Relaxed surfaces of CaAgTl (P-6m2)

Miller indices refer to the conventional cell with roughly a = 5.0 Å, c = 3.6 Å. A slab's termination, or an adsorbate's site, needn't be the most stable one. Unless it was free, the lattice is the bulk crystal's, which may come from another functional.

A (10-11) slab (6 Ag, 6 Ca and 6 Tl atoms), relaxed in r2SCAN with the first 6 atoms held:
18
Lattice="4.9162 0 0 2.4581 5.5707 0 0 0 29.6636" pbc="T T F"
Ag 2.458 4.707 13.001
Ca 2.458 1.38 13.459
Tl 4.916 3.623 13.917
Ag 4.916 1.453 15.747
Ca 2.458 3.696 16.205
Tl 2.458 0.369 16.662
Ag 2.458 0.157 7.904
Ca 4.916 2.207 7.863
Tl 2.458 4.497 8.287
Ag 2.458 2.192 9.996
Ca 4.916 4.458 10.768
Tl 4.916 1.19 11.067
Ca 4.916 0.787 18.839
Ag 4.916 4.147 18.862
Tl 2.458 2.907 19.547
Ag 2.458 0.529 21.129
Ca 4.916 2.83 21.887
Tl 2.458 4.995 22.037

A (0001) slab (4 Ag, 4 Ca and 4 Tl atoms), relaxed in r2SCAN with the first 6 atoms held:
12
Lattice="4.9162 0 0 -2.4581 4.2576 0 0 0 27.5939" pbc="T T F"
Ca 0 0 11.103
Tl 2.458 1.419 12.899
Ag 0 2.838 12.899
Ca 0 0 14.695
Tl 2.458 1.419 16.491
Ag 0 2.838 16.491
Ca 0 0 7.636
Tl 2.458 1.419 9.243
Ag 0 2.838 9.21
Ca 0 0 18.277
Ag 0 2.838 19.66
Tl 2.458 1.419 20.053

A (11-22) slab (10 Ag, 10 Ca and 10 Tl atoms), relaxed in r2SCAN:
30
Lattice="6.089 0 0 0 8.5151 0 0 0 28.0727" pbc="T T F"
Ca 2.022 4.207 7.529
Tl 5.219 2.781 7.551
Ag 5.119 5.546 7.941
Ca 6.069 8.501 8.823
Tl 3.052 7.179 8.963
Ag 3.178 1.498 9.078
Ag 0.903 5.694 10.183
Tl 0.987 2.837 10.361
Ca 3.952 4.298 10.527
Ag 5.023 1.421 11.694
Tl 5.089 7.118 11.763
Ca 2.005 8.511 11.88
Tl 3.162 2.828 13.296
Ca 0.124 4.27 13.317
Ag 3.181 5.686 13.32
Ca 4.25 0.012 14.755
Ag 1.193 1.428 14.753
Tl 1.213 7.086 14.776
Ca 2.369 4.253 16.193
Tl 5.374 2.861 16.309
Ag 5.44 5.678 16.378
Ca 0.422 0.04 17.546
Tl 3.387 7.094 17.712
Ag 3.471 1.437 17.89
Ag 1.196 5.756 18.994
Tl 1.322 2.921 19.11
Ca 4.394 4.244 19.25
Ag 5.344 1.289 20.131
Tl 5.245 7.039 20.522
Ca 2.352 8.464 20.544

A (10-12) slab (9 Ag, 9 Ca and 9 Tl atoms), relaxed in r2SCAN with the first 11 atoms held:
27
Lattice="4.9162 0 0 0 9.242 0 0 0 29.3633" pbc="T T F"
Ca 0 2.793 11.923
Ag 0 6.106 12.475
Tl 2.458 4.799 13.027
Ca 2.458 8.112 13.578
Ag 2.458 2.184 14.13
Tl 0 0.876 14.682
Ca 0 4.189 15.233
Ag 0 7.503 15.785
Tl 2.458 6.195 16.337
Ca 2.458 0.267 16.888
Ag 2.458 3.58 17.44
Ag 2.458 8.842 7.975
Tl 0 7.44 8.162
Ca 0 1.508 8.579
Ag 0 4.827 9.435
Tl 2.458 3.438 9.749
Ca 2.458 6.662 10.268
Ag 2.458 0.724 10.639
Tl 0 8.761 11.422
Tl 0 2.28 18.044
Ca 0 5.64 18.444
Ag 0 8.9 19.102
Tl 2.458 7.596 19.663
Ca 2.458 1.598 20.27
Ag 2.458 4.922 20.641
Tl 0 3.547 21.157
Ca 0 6.928 21.634
